Relaxed crystal structures

Mg2HgSe3 (Imm2), relaxed in r2SCAN+rVV10:
{"group": "Imm2", "cell": {"a": 4.261, "b": 12.71, "c": 5.971}, "sites": [["Hg", "2a", 0, 0, 0], ["Mg", "4d", 0, 0.3321, 0.0047], ["Se", "2b", 0, 0.5, 0.768], ["Se", "4d", 0, 0.172, 0.7435]]}
